Relaxed structures from a DFT study of these cases:
- tricarbonyl(trimethylenemethane)ruthenium adsorbed on a full inhibitor layer of 3-hexyne (bound by hexyne → C6H9* + ½ H2; 2.8 per nm²) on bare TiN(100)
- the reaction Ru(tmm)(CO)3 → Ru(tmm)(CO)2* + CO* (Ru(tmm)(CO)3 = tricarbonyl(trimethylenemethane)ruthenium) at a full inhibitor layer of 3-hexyne (bound by hexyne → C6H9* + ½ H2; 2.8 per nm²) on bare TiN(100)
- tricarbonyl(trimethylenemethane)ruthenium adsorbed on a full inhibitor layer of 3-hexyne (bound by hexyne → C6H9* + ½ H2; 2.8 per nm²), less one molecule per cell, on bare TiN(100)

They can include metastable forms and reference structures, such as a clean host or a free molecule. Learned potentials proposed many of the starting structures, and made any amorphous part.

A slab (C37H51N80O3RuTi80), relaxed in r2SCAN+rVV10 with the first 80 atoms held:
252
Lattice="13.3585 0 0 0 13.3585 0 0 0 27.5" pbc="T T F"
N 0 0 6
N 6.679 0 6
Ti 4.676 0.668 6
Ti 11.355 0.668 6
N 2.672 1.336 6
N 9.351 1.336 6
Ti 0.668 2.004 6
Ti 7.347 2.004 6
N 5.343 2.672 6
N 12.023 2.672 6
Ti 3.34 3.34 6
Ti 10.019 3.34 6
N 1.336 4.008 6
N 8.015 4.008 6
Ti 6.011 4.676 6
Ti 12.691 4.676 6
N 4.008 5.343 6
N 10.687 5.343 6
Ti 2.004 6.011 6
Ti 8.683 6.011 6
N 0 6.679 6
N 6.679 6.679 6
Ti 4.676 7.347 6
Ti 11.355 7.347 6
N 2.672 8.015 6
N 9.351 8.015 6
Ti 0.668 8.683 6
Ti 7.347 8.683 6
N 5.343 9.351 6
N 12.023 9.351 6
Ti 3.34 10.019 6
Ti 10.019 10.019 6
N 1.336 10.687 6
N 8.015 10.687 6
Ti 6.011 11.355 6
Ti 12.691 11.355 6
N 4.008 12.023 6
N 10.687 12.023 6
Ti 2.004 12.691 6
Ti 8.683 12.691 6
Ti 0 0 8.112
Ti 6.679 0 8.112
N 4.676 0.668 8.112
N 11.355 0.668 8.112
Ti 2.672 1.336 8.112
Ti 9.351 1.336 8.112
N 0.668 2.004 8.112
N 7.347 2.004 8.112
Ti 5.343 2.672 8.112
Ti 12.023 2.672 8.112
N 3.34 3.34 8.112
N 10.019 3.34 8.112
Ti 1.336 4.008 8.112
Ti 8.015 4.008 8.112
N 6.011 4.676 8.112
N 12.691 4.676 8.112
Ti 4.008 5.343 8.112
Ti 10.687 5.343 8.112
N 2.004 6.011 8.112
N 8.683 6.011 8.112
Ti 0 6.679 8.112
Ti 6.679 6.679 8.112
N 4.676 7.347 8.112
N 11.355 7.347 8.112
Ti 2.672 8.015 8.112
Ti 9.351 8.015 8.112
N 0.668 8.683 8.112
N 7.347 8.683 8.112
Ti 5.343 9.351 8.112
Ti 12.023 9.351 8.112
N 3.34 10.019 8.112
N 10.019 10.019 8.112
Ti 1.336 10.687 8.112
Ti 8.015 10.687 8.112
N 6.011 11.355 8.112
N 12.691 11.355 8.112
Ti 4.008 12.023 8.112
Ti 10.687 12.023 8.112
N 2.004 12.691 8.112
N 8.683 12.691 8.112
N 13.35 0.003 10.25
Ti 4.701 0.657 10.215
N 2.673 1.333 10.233
Ti 0.644 2.007 10.215
Ti 7.367 1.978 10.222
N 5.351 2.675 10.234
Ti 10.052 3.343 10.243
Ti 3.347 3.358 10.214
N 1.334 4.014 10.233
N 8.016 4.006 10.238
Ti 5.991 4.709 10.218
Ti 12.666 4.671 10.21
N 4.003 5.352 10.247
Ti 2.031 6.024 10.24
Ti 8.687 6.011 10.239
N 0.006 6.683 10.235
Ti 11.347 7.322 10.234
N 9.344 8.019 10.249
Ti 0.688 8.715 10.208
Ti 7.316 8.672 10.244
N 12.015 9.349 10.241
Ti 3.354 10 10.248
N 1.342 10.689 10.241
Ti 6.036 11.352 10.243
Ti 12.686 11.363 10.245
N 4.014 12.017 10.245
N 10.682 12.029 10.223
Ti 1.996 12.66 10.218
N 6.684 13.354 10.245
Ti 11.324 0.665 10.272
N 9.354 1.336 10.271
N 12.025 2.663 10.256
N 10.681 5.341 10.256
N 6.678 6.68 10.26
Ti 4.677 7.355 10.258
N 2.673 8.017 10.256
N 5.341 9.354 10.262
Ti 10 10.052 10.252
N 8.015 10.68 10.26
Ti 8.682 12.689 10.264
Ti 0.009 0.009 12.239
Ti 2.675 1.34 12.207
Ti 5.344 2.667 12.218
Ti 1.337 4.005 12.217
Ti 8.015 4.026 12.217
Ti 13.353 6.678 12.232
Ti 9.354 7.997 12.25
Ti 12.028 9.343 12.22
Ti 4.009 12.025 12.238
N 0.694 1.997 12.331
N 7.335 2.039 12.292
N 3.332 3.322 12.35
N 9.999 3.332 12.331
N 6.02 4.649 12.298
N 12.715 4.698 12.281
N 1.995 6.002 12.341
Ti 2.644 8.032 12.34
N 0.635 8.679 12.268
N 7.35 8.653 12.322
N 3.357 10.031 12.335
N 10.018 9.984 12.329
N 12.716 11.348 12.349
N 6.006 11.38 12.317
Ti 10.699 12.023 12.343
N 4.663 0.676 12.357
N 11.367 0.692 12.398
Ti 9.324 1.341 12.382
Ti 12.045 2.677 12.384
Ti 3.994 5.325 12.384
Ti 10.71 5.322 12.407
N 8.683 6.001 12.375
Ti 6.634 6.663 12.389
N 11.36 7.349 12.392
N 4.658 7.373 12.364
Ti 1.33 10.711 12.404
Ti 8.006 10.669 12.357
N 2.008 12.704 12.363
N 8.675 12.682 12.354
Ti 6.684 13.352 12.423
Ti 5.337 9.364 12.477
C 10.992 11.698 14.437
C 6.705 0.207 14.624
C 4.057 5.189 14.644
H 0.946 6.031 14.593
C 1.416 10.487 14.638
C 12.55 2.914 14.694
H 9.774 4.532 14.74
C 10.806 4.88 14.731
H 13.232 7.466 14.688
H 10.075 9.249 14.743
C 5.627 9.627 14.698
C 7.775 0.869 14.834
H 8.934 2.596 14.813
C 11.688 3.813 14.798
C 5.14 5.814 14.817
C 6.393 6.357 14.797
C 1.971 7.938 14.807
H 8.646 8.19 14.846
C 1.752 9.262 14.801
C 6.838 10.039 14.798
C 8.156 10.285 14.837
H 2.42 13.054 14.839
C 8.96 1.509 14.905
H 2.157 4.235 14.93
H 7.477 4.484 14.896
H 1.052 1.976 15.031
C 0.806 7.015 15.05
H 6.466 7.419 15.039
H 2.965 7.546 15.007
H 8.489 11.305 15.027
H 4.675 0.43 15.148
H 8.475 5.935 15.13
H 11.001 0.827 15.23
H 3.983 2.526 15.154
H 10.878 7.016 15.228
C 9.084 9.137 15.184
H 13.038 0.938 15.288
C 7.508 5.488 15.343
C 0.037 1.964 15.449
H 5.328 12.199 15.437
C 3.073 4.46 15.494
O 11.264 11.355 15.492
C 5.558 13.266 15.532
H 0.215 11.983 15.578
C 11.038 6.042 15.696
C 1.188 11.512 15.701
C 10.07 0.964 15.778
H 3.83 9.899 15.815
C 2.29 12.554 15.802
H 4.502 8.303 15.91
C 4.777 9.363 15.916
C 3.675 3.15 15.999
H 12.051 6.026 16.09
H 0.649 6.833 16.12
H 3.234 12.084 16.073
H 9.781 0.013 16.221
H 2.762 5.08 16.343
H 9.225 9.041 16.266
H 7.433 5.342 16.427
H 10.273 1.657 16.597
H 2.957 2.585 16.599
H 4.56 3.344 16.606
H 10.363 5.974 16.555
H 2.054 13.302 16.561
H 1.206 10.926 16.679
H 12.642 8.788 16.771
C 0.078 2.27 16.945
C 5.793 0.272 16.993
H 6.006 1.338 17.094
H 0.465 3.277 17.114
C 5.438 9.696 17.247
H 5.726 10.748 17.294
H 12.439 2.212 17.378
H 6.344 9.101 17.393
H 6.65 13.084 17.391
H 0.718 1.561 17.477
H 4.921 0.036 17.609
H 1.644 8.448 17.57
C 12.402 9.163 17.761
H 11.353 9.322 17.974
H 4.759 9.493 18.078
Ru 0.37 10.877 18.355
C 12.423 12.237 18.352
O 11.587 13.027 18.405
C 1.33 8.845 18.529
C 13.3 8.914 18.839
C 1.721 11.892 19.193
H 2.042 8.763 19.34
O 2.545 12.479 19.741
C 13.017 9.707 20.016
H 11.982 9.895 20.276
H 0.347 9.656 20.851

A slab (C30H45N80Ti80), relaxed in r2SCAN+rVV10 with the first 80 atoms held:
235
Lattice="13.3585 0 0 0 13.3585 0 0 0 25" pbc="T T F"
N 0 0 6
N 6.679 0 6
Ti 4.676 0.668 6
Ti 11.355 0.668 6
N 2.672 1.336 6
N 9.351 1.336 6
Ti 0.668 2.004 6
Ti 7.347 2.004 6
N 5.343 2.672 6
N 12.023 2.672 6
Ti 3.34 3.34 6
Ti 10.019 3.34 6
N 1.336 4.008 6
N 8.015 4.008 6
Ti 6.011 4.676 6
Ti 12.691 4.676 6
N 4.008 5.343 6
N 10.687 5.343 6
Ti 2.004 6.011 6
Ti 8.683 6.011 6
N 0 6.679 6
N 6.679 6.679 6
Ti 4.676 7.347 6
Ti 11.355 7.347 6
N 2.672 8.015 6
N 9.351 8.015 6
Ti 0.668 8.683 6
Ti 7.347 8.683 6
N 5.343 9.351 6
N 12.023 9.351 6
Ti 3.34 10.019 6
Ti 10.019 10.019 6
N 1.336 10.687 6
N 8.015 10.687 6
Ti 6.011 11.355 6
Ti 12.691 11.355 6
N 4.008 12.023 6
N 10.687 12.023 6
Ti 2.004 12.691 6
Ti 8.683 12.691 6
Ti 0 0 8.112
Ti 6.679 0 8.112
N 4.676 0.668 8.112
N 11.355 0.668 8.112
Ti 2.672 1.336 8.112
Ti 9.351 1.336 8.112
N 0.668 2.004 8.112
N 7.347 2.004 8.112
Ti 5.343 2.672 8.112
Ti 12.023 2.672 8.112
N 3.34 3.34 8.112
N 10.019 3.34 8.112
Ti 1.336 4.008 8.112
Ti 8.015 4.008 8.112
N 6.011 4.676 8.112
N 12.691 4.676 8.112
Ti 4.008 5.343 8.112
Ti 10.687 5.343 8.112
N 2.004 6.011 8.112
N 8.683 6.011 8.112
Ti 0 6.679 8.112
Ti 6.679 6.679 8.112
N 4.676 7.347 8.112
N 11.355 7.347 8.112
Ti 2.672 8.015 8.112
Ti 9.351 8.015 8.112
N 0.668 8.683 8.112
N 7.347 8.683 8.112
Ti 5.343 9.351 8.112
Ti 12.023 9.351 8.112
N 3.34 10.019 8.112
N 10.019 10.019 8.112
Ti 1.336 10.687 8.112
Ti 8.015 10.687 8.112
N 6.011 11.355 8.112
N 12.691 11.355 8.112
Ti 4.008 12.023 8.112
Ti 10.687 12.023 8.112
N 2.004 12.691 8.112
N 8.683 12.691 8.112
N 13.352 0.002 10.241
Ti 4.703 0.657 10.221
Ti 11.335 0.693 10.242
N 2.675 1.333 10.235
Ti 0.649 2.006 10.218
Ti 7.367 1.983 10.226
N 5.351 2.675 10.237
Ti 10.049 3.342 10.242
Ti 3.348 3.358 10.216
N 1.335 4.014 10.236
N 8.017 4.008 10.242
Ti 5.991 4.708 10.22
Ti 12.665 4.665 10.216
N 4.004 5.352 10.248
Ti 2.032 6.026 10.242
Ti 8.689 6.016 10.245
N 0.006 6.68 10.237
Ti 11.352 7.323 10.236
N 9.344 8.014 10.248
Ti 0.689 8.709 10.208
Ti 7.315 8.675 10.246
N 12.016 9.348 10.236
Ti 9.99 10.023 10.23
N 1.346 10.688 10.242
Ti 6.034 11.349 10.247
Ti 12.712 11.351 10.221
N 4.014 12.017 10.249
N 10.684 12.027 10.245
Ti 1.997 12.663 10.219
Ti 8.655 12.696 10.233
N 6.677 13.356 10.244
N 9.353 1.336 10.255
N 12.028 2.668 10.254
N 10.682 5.341 10.257
N 6.679 6.68 10.261
Ti 4.678 7.355 10.26
N 2.674 8.016 10.261
N 5.34 9.355 10.263
Ti 3.347 10 10.251
N 8.013 10.679 10.251
Ti 2.674 1.337 12.212
Ti 5.345 2.671 12.223
Ti 1.339 4.006 12.219
Ti 8.019 4.02 12.223
Ti 13.35 6.679 12.235
Ti 9.357 8.001 12.246
Ti 12.022 9.357 12.216
Ti 4.008 12.023 12.243
Ti 10.688 12.027 12.229
Ti 0.001 13.357 12.229
N 0.694 1.995 12.336
N 7.341 2.035 12.308
N 9.999 3.324 12.332
N 6.023 4.651 12.303
N 12.715 4.697 12.291
N 1.995 6.004 12.348
N 0.633 8.681 12.263
N 7.357 8.658 12.327
N 3.353 10.031 12.349
N 10.032 10.015 12.346
Ti 8.013 10.678 12.347
N 6.007 11.384 12.322
N 8.696 12.673 12.329
Ti 6.675 0.011 12.404
N 4.663 0.677 12.367
N 11.364 0.663 12.375
Ti 9.332 1.327 12.365
Ti 12.048 2.679 12.379
N 3.332 3.323 12.353
Ti 3.996 5.328 12.388
Ti 10.707 5.319 12.405
N 8.684 6.003 12.377
Ti 6.639 6.663 12.388
N 4.66 7.374 12.364
N 11.358 7.352 12.394
Ti 2.644 8.034 12.356
Ti 1.332 10.705 12.399
N 12.679 11.36 12.368
N 2.005 12.702 12.368
Ti 5.344 9.365 12.47
C 6.76 0.238 14.634
C 4.074 5.208 14.646
H 0.979 6.082 14.612
C 1.315 10.53 14.63
C 12.519 2.902 14.693
C 10.761 4.854 14.729
H 13.245 7.502 14.675
C 5.664 9.624 14.691
C 7.924 0.715 14.835
C 9.209 1.142 14.847
C 11.646 3.792 14.794
H 9.729 4.51 14.756
C 5.156 5.837 14.822
C 6.406 6.383 14.804
C 1.976 8.01 14.795
H 8.965 8.396 14.823
C 1.71 9.333 14.817
C 6.867 10.056 14.793
C 8.163 10.402 14.832
H 11.271 0.521 14.928
H 7.512 4.521 14.919
H 10.206 9.667 14.929
H 9.388 2.209 14.994
H 2.155 4.31 14.971
H 6.481 7.448 15.027
H 2.97 7.645 15.041
H 8.393 11.455 14.989
H 2.488 12.998 15.023
H 1.08 2.124 15.092
H 3.911 2.541 15.113
H 8.488 5.988 15.141
C 0.822 7.07 15.053
H 0.114 12.202 15.15
H 10.122 12.545 15.053
H 4.753 0.512 15.221
H 10.775 6.988 15.231
C 9.201 9.382 15.247
C 10.311 0.226 15.344
H 13.16 0.979 15.336
C 7.528 5.53 15.356
H 5.343 12.245 15.418
C 0.059 2.034 15.484
C 3.09 4.499 15.515
C 0.925 11.609 15.593
C 5.624 13.297 15.554
C 11.022 6.022 15.678
H 3.86 9.909 15.787
H 4.531 8.312 15.906
C 4.805 9.372 15.903
C 2.101 12.524 15.929
C 3.667 3.162 15.98
H 12.068 6.052 15.969
H 0.658 6.908 16.124
H 9.218 9.243 16.334
H 10.392 0.242 16.437
H 2.821 5.114 16.381
H 7.453 5.394 16.442
H 2.915 11.956 16.383
H 4.586 3.316 16.547
H 0.52 11.178 16.516
H 2.956 2.616 16.605
H 10.434 5.92 16.596
H 1.802 13.309 16.627
C 5.911 0.227 17.024
C 0.028 2.373 16.972
H 0.319 3.414 17.128
H 6.177 1.277 17.163
C 5.463 9.715 17.234
H 5.737 10.771 17.279
H 12.379 2.244 17.371
H 6.377 9.132 17.374
H 6.75 12.981 17.377
H 0.709 1.737 17.542
H 5.042 0.006 17.649
H 4.793 9.5 18.07

A slab (C31H42N80O3RuTi80), relaxed in r2SCAN+rVV10 with the first 80 atoms held:
237
Lattice="13.3585 0 0 0 13.3585 0 0 0 27.5" pbc="T T F"
N 0 0 6
N 6.679 0 6
Ti 4.676 0.668 6
Ti 11.355 0.668 6
N 2.672 1.336 6
N 9.351 1.336 6
Ti 0.668 2.004 6
Ti 7.347 2.004 6
N 5.343 2.672 6
N 12.023 2.672 6
Ti 3.34 3.34 6
Ti 10.019 3.34 6
N 1.336 4.008 6
N 8.015 4.008 6
Ti 6.011 4.676 6
Ti 12.691 4.676 6
N 4.008 5.343 6
N 10.687 5.343 6
Ti 2.004 6.011 6
Ti 8.683 6.011 6
N 0 6.679 6
N 6.679 6.679 6
Ti 4.676 7.347 6
Ti 11.355 7.347 6
N 2.672 8.015 6
N 9.351 8.015 6
Ti 0.668 8.683 6
Ti 7.347 8.683 6
N 5.343 9.351 6
N 12.023 9.351 6
Ti 3.34 10.019 6
Ti 10.019 10.019 6
N 1.336 10.687 6
N 8.015 10.687 6
Ti 6.011 11.355 6
Ti 12.691 11.355 6
N 4.008 12.023 6
N 10.687 12.023 6
Ti 2.004 12.691 6
Ti 8.683 12.691 6
Ti 0 0 8.112
Ti 6.679 0 8.112
N 4.676 0.668 8.112
N 11.355 0.668 8.112
Ti 2.672 1.336 8.112
Ti 9.351 1.336 8.112
N 0.668 2.004 8.112
N 7.347 2.004 8.112
Ti 5.343 2.672 8.112
Ti 12.023 2.672 8.112
N 3.34 3.34 8.112
N 10.019 3.34 8.112
Ti 1.336 4.008 8.112
Ti 8.015 4.008 8.112
N 6.011 4.676 8.112
N 12.691 4.676 8.112
Ti 4.008 5.343 8.112
Ti 10.687 5.343 8.112
N 2.004 6.011 8.112
N 8.683 6.011 8.112
Ti 0 6.679 8.112
Ti 6.679 6.679 8.112
N 4.676 7.347 8.112
N 11.355 7.347 8.112
Ti 2.672 8.015 8.112
Ti 9.351 8.015 8.112
N 0.668 8.683 8.112
N 7.347 8.683 8.112
Ti 5.343 9.351 8.112
Ti 12.023 9.351 8.112
N 3.34 10.019 8.112
N 10.019 10.019 8.112
Ti 1.336 10.687 8.112
Ti 8.015 10.687 8.112
N 6.011 11.355 8.112
N 12.691 11.355 8.112
Ti 4.008 12.023 8.112
Ti 10.687 12.023 8.112
N 2.004 12.691 8.112
N 8.683 12.691 8.112
N 6.68 0.001 10.244
N 13.349 0.001 10.24
Ti 4.701 0.656 10.218
Ti 11.335 0.693 10.244
N 2.674 1.339 10.234
Ti 0.648 2.013 10.218
Ti 7.37 1.987 10.224
N 5.352 2.674 10.238
Ti 10.045 3.338 10.243
Ti 3.348 3.354 10.218
N 1.333 4.012 10.237
N 8.018 4.009 10.245
Ti 5.991 4.705 10.222
Ti 12.662 4.67 10.218
N 4.006 5.346 10.241
Ti 2.032 6.006 10.23
Ti 8.691 6.014 10.248
N 0.006 6.677 10.239
Ti 4.696 7.34 10.235
Ti 11.35 7.339 10.239
N 2.673 8.017 10.245
Ti 0.65 8.697 10.221
Ti 7.317 8.68 10.245
N 12.011 9.348 10.231
N 5.343 9.354 10.247
Ti 3.369 10.009 10.226
Ti 10.008 10.015 10.249
N 1.343 10.687 10.236
Ti 12.682 11.344 10.224
Ti 6.034 11.357 10.233
N 4.012 12.021 10.239
N 10.678 12.027 10.248
Ti 2 12.69 10.213
Ti 8.661 12.692 10.238
N 9.353 1.335 10.258
N 12.025 2.67 10.251
N 10.682 5.343 10.259
N 6.688 6.678 10.26
N 9.342 8.014 10.253
N 8.017 10.679 10.26
Ti 2.671 1.335 12.215
Ti 5.344 2.671 12.224
Ti 1.341 4.012 12.225
Ti 8.022 4.021 12.23
Ti 0.004 6.688 12.224
Ti 2.674 8.015 12.235
Ti 9.348 8.001 12.25
Ti 1.341 10.692 12.221
Ti 4.006 12.03 12.229
Ti 10.683 12.028 12.238
Ti 0.006 13.355 12.228
N 4.66 0.675 12.347
N 0.691 1.996 12.336
N 7.342 2.036 12.302
N 6.023 4.649 12.309
N 12.721 4.695 12.29
N 4.661 7.368 12.334
N 7.349 8.659 12.336
Ti 12.022 9.356 12.273
N 6.002 11.385 12.31
N 8.687 12.671 12.335
Ti 6.675 0.016 12.384
N 11.363 0.66 12.379
Ti 9.33 1.331 12.373
Ti 12.043 2.667 12.37
N 3.336 3.324 12.359
N 10.003 3.33 12.356
Ti 3.996 5.328 12.381
Ti 10.716 5.312 12.408
N 1.993 6.017 12.373
N 8.688 6.002 12.383
Ti 6.635 6.664 12.387
N 11.358 7.343 12.369
N 0.679 8.685 12.37
Ti 5.329 9.363 12.4
N 3.323 10.029 12.363
N 10.016 10.016 12.371
Ti 7.992 10.676 12.37
N 12.694 11.367 12.369
N 2.003 12.693 12.387
O 12.166 9.445 14.517
C 6.647 0.279 14.638
C 4.023 5.298 14.64
C 5.362 9.607 14.636
C 12.443 2.8 14.681
C 7.816 0.727 14.829
C 9.128 1.099 14.807
C 11.742 3.827 14.823
C 11.041 5.02 14.766
C 5.146 5.848 14.828
C 6.4 6.387 14.811
C 6.539 10.045 14.831
C 7.842 10.417 14.844
H 4.425 1.884 14.907
H 7.58 4.564 14.941
H 12.721 6.4 14.931
H 8.752 8.449 14.882
H 9.968 12.466 14.949
H 11.16 0.411 15.038
H 13.124 0.811 15.04
H 9.353 2.152 14.992
H 2.503 3.882 15.029
H 6.449 7.459 15.012
H 8.038 11.474 15.023
H 4.741 12.733 14.988
H 10.004 4.911 15.083
H 9.887 9.786 15.114
H 0.979 2.042 15.167
H 8.492 6.065 15.173
H 11.142 7.138 15.199
H 3.341 9.841 15.213
C 10.157 0.116 15.336
H 2.048 5.54 15.336
C 8.883 9.436 15.345
C 13.289 1.831 15.415
C 7.543 5.572 15.38
C 11.729 6.237 15.375
C 5.443 0.051 15.491
C 2.873 4.826 15.455
H 3.993 8.244 15.488
C 12.661 9.696 15.528
C 4.236 9.312 15.57
C 4.734 1.364 15.821
O 2.068 12.195 16.31
H 10.132 0.045 16.43
H 3.84 1.188 16.425
H 5.402 2.033 16.366
H 8.811 9.276 16.428
H 5.732 12.906 16.421
H 7.461 5.434 16.464
H 11.886 6.135 16.457
C 1.335 11.379 16.638
C 13.098 1.862 16.929
C 3.195 4.629 16.934
C 4.534 9.678 17.021
H 3.97 3.872 17.057
H 4.777 10.739 17.103
H 12.067 1.616 17.191
O 1.785 7.534 17.204
C 1.186 8.508 17.2
Ru 0.064 10.058 17.214
H 13.312 2.86 17.315
H 0.408 1.151 17.42
H 3.557 5.559 17.371
H 5.394 9.11 17.383
H 10.912 11.393 17.413
H 2.309 4.31 17.489
H 3.688 9.47 17.679
H 10.876 8.993 17.911
C 11.844 11.473 17.958
H 12.205 12.477 18.143
C 11.809 9.114 18.447
C 12.203 10.425 18.862
H 12.145 8.26 19.021
C 0.16 10.517 19.414
H 0.565 11.495 19.638
H 0.532 9.696 20.014

A slab (C31H42N80O3RuTi80), relaxed in r2SCAN+rVV10 with the first 80 atoms held:
237
Lattice="13.3585 0 0 0 13.3585 0 0 0 27.5" pbc="T T F"
N 0 0 6
N 6.679 0 6
Ti 4.676 0.668 6
Ti 11.355 0.668 6
N 2.672 1.336 6
N 9.351 1.336 6
Ti 0.668 2.004 6
Ti 7.347 2.004 6
N 5.343 2.672 6
N 12.023 2.672 6
Ti 3.34 3.34 6
Ti 10.019 3.34 6
N 1.336 4.008 6
N 8.015 4.008 6
Ti 6.011 4.676 6
Ti 12.691 4.676 6
N 4.008 5.343 6
N 10.687 5.343 6
Ti 2.004 6.011 6
Ti 8.683 6.011 6
N 0 6.679 6
N 6.679 6.679 6
Ti 4.676 7.347 6
Ti 11.355 7.347 6
N 2.672 8.015 6
N 9.351 8.015 6
Ti 0.668 8.683 6
Ti 7.347 8.683 6
N 5.343 9.351 6
N 12.023 9.351 6
Ti 3.34 10.019 6
Ti 10.019 10.019 6
N 1.336 10.687 6
N 8.015 10.687 6
Ti 6.011 11.355 6
Ti 12.691 11.355 6
N 4.008 12.023 6
N 10.687 12.023 6
Ti 2.004 12.691 6
Ti 8.683 12.691 6
Ti 0 0 8.112
Ti 6.679 0 8.112
N 4.676 0.668 8.112
N 11.355 0.668 8.112
Ti 2.672 1.336 8.112
Ti 9.351 1.336 8.112
N 0.668 2.004 8.112
N 7.347 2.004 8.112
Ti 5.343 2.672 8.112
Ti 12.023 2.672 8.112
N 3.34 3.34 8.112
N 10.019 3.34 8.112
Ti 1.336 4.008 8.112
Ti 8.015 4.008 8.112
N 6.011 4.676 8.112
N 12.691 4.676 8.112
Ti 4.008 5.343 8.112
Ti 10.687 5.343 8.112
N 2.004 6.011 8.112
N 8.683 6.011 8.112
Ti 0 6.679 8.112
Ti 6.679 6.679 8.112
N 4.676 7.347 8.112
N 11.355 7.347 8.112
Ti 2.672 8.015 8.112
Ti 9.351 8.015 8.112
N 0.668 8.683 8.112
N 7.347 8.683 8.112
Ti 5.343 9.351 8.112
Ti 12.023 9.351 8.112
N 3.34 10.019 8.112
N 10.019 10.019 8.112
Ti 1.336 10.687 8.112
Ti 8.015 10.687 8.112
N 6.011 11.355 8.112
N 12.691 11.355 8.112
Ti 4.008 12.023 8.112
Ti 10.687 12.023 8.112
N 2.004 12.691 8.112
N 8.683 12.691 8.112
N 6.68 0.001 10.244
N 13.349 0.001 10.24
Ti 4.701 0.656 10.218
Ti 11.336 0.693 10.245
N 2.674 1.339 10.234
Ti 0.648 2.013 10.218
Ti 7.37 1.988 10.224
N 5.352 2.674 10.238
Ti 10.045 3.337 10.243
Ti 3.347 3.354 10.218
N 1.333 4.012 10.237
N 8.018 4.009 10.245
Ti 5.991 4.705 10.222
Ti 12.662 4.67 10.218
N 4.006 5.347 10.241
Ti 2.032 6.006 10.23
Ti 8.691 6.013 10.249
N 0.006 6.677 10.239
Ti 4.696 7.341 10.235
Ti 11.35 7.34 10.239
N 2.673 8.017 10.245
Ti 0.65 8.697 10.221
Ti 7.317 8.681 10.245
N 12.011 9.348 10.23
N 5.343 9.354 10.247
Ti 3.369 10.009 10.226
Ti 10.008 10.015 10.249
N 1.343 10.687 10.236
Ti 12.682 11.345 10.224
Ti 6.034 11.358 10.234
N 4.013 12.021 10.24
N 10.678 12.027 10.248
Ti 2.001 12.69 10.213
Ti 8.661 12.692 10.238
N 9.353 1.335 10.257
N 12.025 2.67 10.251
N 10.682 5.343 10.259
N 6.688 6.678 10.26
N 9.342 8.014 10.254
N 8.017 10.679 10.26
Ti 2.671 1.334 12.215
Ti 5.343 2.672 12.224
Ti 1.341 4.012 12.225
Ti 8.022 4.022 12.23
Ti 0.004 6.688 12.224
Ti 2.673 8.016 12.235
Ti 9.348 8.001 12.25
Ti 1.341 10.692 12.221
Ti 4.006 12.03 12.23
Ti 10.683 12.027 12.238
Ti 0.006 13.355 12.227
N 4.66 0.675 12.348
N 0.692 1.996 12.336
N 7.341 2.036 12.302
N 6.022 4.649 12.31
N 12.721 4.695 12.29
N 4.662 7.369 12.334
N 7.349 8.659 12.336
Ti 12.022 9.355 12.273
N 6.002 11.386 12.311
N 8.687 12.671 12.337
Ti 6.674 0.016 12.385
N 11.363 0.659 12.38
Ti 9.33 1.331 12.372
Ti 12.044 2.667 12.372
N 3.335 3.324 12.359
N 10.003 3.33 12.357
Ti 3.996 5.331 12.381
Ti 10.716 5.311 12.405
N 1.993 6.018 12.372
N 8.688 6.003 12.384
Ti 6.636 6.664 12.385
N 11.358 7.343 12.369
N 0.679 8.685 12.37
Ti 5.329 9.363 12.4
N 3.323 10.029 12.364
N 10.016 10.015 12.371
Ti 7.993 10.676 12.369
N 12.694 11.367 12.37
N 2.003 12.693 12.387
O 12.169 9.441 14.518
C 6.647 0.279 14.639
C 4.017 5.309 14.639
C 5.367 9.606 14.636
C 12.443 2.802 14.674
C 7.814 0.732 14.83
C 9.123 1.11 14.814
C 11.743 3.83 14.823
C 11.045 5.022 14.775
C 5.143 5.85 14.829
C 6.4 6.382 14.815
C 6.544 10.045 14.831
C 7.845 10.422 14.847
H 4.407 1.864 14.914
H 7.576 4.556 14.934
H 12.732 6.396 14.916
H 8.758 8.456 14.906
H 11.158 0.428 15.038
H 9.343 2.167 14.982
H 2.47 3.918 15.017
H 6.457 7.455 15.012
H 8.039 11.482 15.011
H 9.965 12.481 14.981
H 4.749 12.719 14.997
H 13.123 0.815 15.05
H 10.009 4.92 15.096
H 9.893 9.797 15.111
H 0.98 2.046 15.16
H 8.49 6.053 15.178
H 11.158 7.143 15.193
H 3.348 9.838 15.22
H 2.05 5.581 15.344
C 10.157 0.138 15.35
C 13.291 1.838 15.416
C 7.541 5.56 15.38
C 11.744 6.24 15.37
C 8.892 9.449 15.354
C 5.447 0.043 15.497
C 2.861 4.85 15.452
H 4.003 8.243 15.497
C 12.671 9.697 15.524
C 4.245 9.312 15.575
C 4.729 1.351 15.827
O 2.076 12.201 16.228
H 10.14 0.086 16.445
H 3.841 1.169 16.439
H 5.395 2.028 16.365
H 8.828 9.305 16.44
H 5.744 12.902 16.426
H 7.456 5.414 16.463
H 11.91 6.144 16.451
C 1.347 11.392 16.581
C 13.107 1.885 16.929
C 3.182 4.631 16.928
H 3.939 3.855 17.041
C 4.549 9.682 17.024
H 4.798 10.742 17.1
H 12.078 1.641 17.2
O 1.802 7.556 17.233
C 1.206 8.531 17.209
Ru 0.084 10.083 17.199
H 13.321 2.888 17.304
H 0.421 1.181 17.426
H 3.567 5.548 17.374
H 5.406 9.11 17.386
H 10.932 11.417 17.389
H 2.29 4.327 17.482
H 3.704 9.482 17.686
H 10.903 9.029 17.938
C 11.869 11.51 17.925
H 12.229 12.518 18.085
C 11.84 9.163 18.464
C 12.236 10.482 18.848
H 12.183 8.321 19.053
C 0.196 10.587 19.389
H 0.602 11.571 19.588
H 0.575 9.781 20.004
